Relaxed structures: Ca on ZnSe(110)

The contact is strained to fit the semiconductor's face, in one or more orientations, and the learned potential PET-MAD chose the terminations. DFT then relaxed each cell, with the semiconductor's middle held.

A periodic cell with two interfaces (Ca15Se33Zn28), relaxed in r2SCAN:
76
Lattice="4.0073 5.6671 0 -4.0073 5.6671 0 -0.3064 1.9828 41.4307" pbc="T T T"
Zn -2.004 2.834 0
Zn 2.004 2.834 0
Se 0 4.25 0
Se 0 9.917 0
Zn 0 5.667 2.004
Se -2.004 7.084 2.004
Se 2.004 7.084 2.004
Zn 0 11.334 2.004
Se 0 4.25 4.007
Zn -2.004 8.501 4.007
Zn 2.004 8.501 4.007
Se 0 9.918 4.007
Zn 0 5.667 6.011
Se -2.004 7.084 6.011
Se 2.004 7.084 6.011
Zn 0 11.334 6.011
Se -0.034 9.793 7.886
Zn 2.077 8.527 7.986
Se 0.041 4.347 8.068
Zn -2.089 8.383 8.065
Zn -0.624 10.241 10.186
Zn 0.571 5.554 10.266
Se -1.966 7.283 10.333
Se 1.9 7.605 10.259
Zn -0.183 0.946 11.502
Ca -1.965 4.492 11.611
Zn 1.503 3.761 11.653
Zn 0.306 1.585 13.777
Ca 1.472 6.359 14.026
Se 1.856 3.466 14.064
Se 1.893 9.155 14.151
Se 3.749 6.447 16.148
Ca -0.143 9.266 16.15
Ca -0.231 3.649 16.257
Se -0.22 6.448 16.312
Ca -2.25 6.471 18.297
Ca 1.799 6.458 18.337
Se -2.186 9.293 18.369
Se 1.786 9.304 18.461
Ca -0.169 3.723 20.498
Ca -0.246 9.219 20.521
Ca 1.789 6.445 22.455
Ca -2.311 6.513 22.453
Se 1.837 9.328 22.602
Ca -0.336 9.254 24.608
Zn -0.283 6.351 24.668
Se -0.28 12.036 24.738
Ca -0.283 3.482 24.876
Se 1.538 9.027 26.828
Se -2.165 9.045 26.876
Ca -2.28 6.224 27.07
Ca 1.669 6.214 27.062
Zn -0.32 3.664 28.34
Se -0.317 12.331 29.077
Ca -0.301 9.412 29.23
Zn -0.322 5.646 29.764
Se -2.292 9.132 31.337
Se 1.672 9.127 31.344
Zn -0.307 2.065 31.38
Zn -0.311 7.418 31.426
Zn -2.343 4.793 33.386
Zn 1.728 4.792 33.384
Se -0.308 11.932 33.37
Se -0.307 6.176 33.51
Zn -0.306 1.983 35.42
Zn -0.306 7.65 35.42
Se -2.31 9.067 35.42
Se 1.697 9.067 35.42
Zn -2.31 4.816 37.423
Zn 1.697 4.816 37.423
Se -0.306 6.233 37.423
Se -0.306 11.9 37.423
Zn -0.306 1.983 39.427
Zn -0.306 7.65 39.427
Se -2.31 9.067 39.427
Se 1.697 9.067 39.427
